Relaxed crystal structures

Be2SnS4 (I-4), relaxed in r2SCAN:
{"group": "I-4", "cell": {"a": 5.153, "c": 10.073}, "sites": [["Be", "2a", 0, 0, 0], ["Sn", "2c", 0, 0.5, 0.25], ["Be", "2d", 0, 0.5, 0.75], ["S", "8g", 0.2345, 0.2832, 0.6159]]}

CdIn2S4 (I-4), relaxed in r2SCAN:
{"group": "I-4", "cell": {"a": 5.732, "c": 11.182}, "sites": [["In", "2a", 0, 0, 0], ["Cd", "2c", 0, 0.5, 0.25], ["In", "2d", 0, 0.5, 0.75], ["S", "8g", 0.2348, 0.2458, 0.6169]]}

SrPbMgS4 (I-4), relaxed in r2SCAN:
{"group": "I-4", "cell": {"a": 6.862, "c": 7.941}, "sites": [["Mg", "2a", 0, 0, 0], ["Pb", "2c", 0, 0.5, 0.25], ["Sr", "2d", 0, 0.5, 0.75], ["S", "8g", 0.2953, 0.2186, 0.5706]]}

HgInAlS4 (I-4), relaxed in r2SCAN:
{"group": "I-4", "cell": {"a": 5.779, "c": 10.388}, "sites": [["Al", "2a", 0, 0, 0], ["Hg", "2c", 0, 0.5, 0.25], ["In", "2d", 0, 0.5, 0.75], ["S", "8g", 0.2531, 0.2672, 0.6076]]}
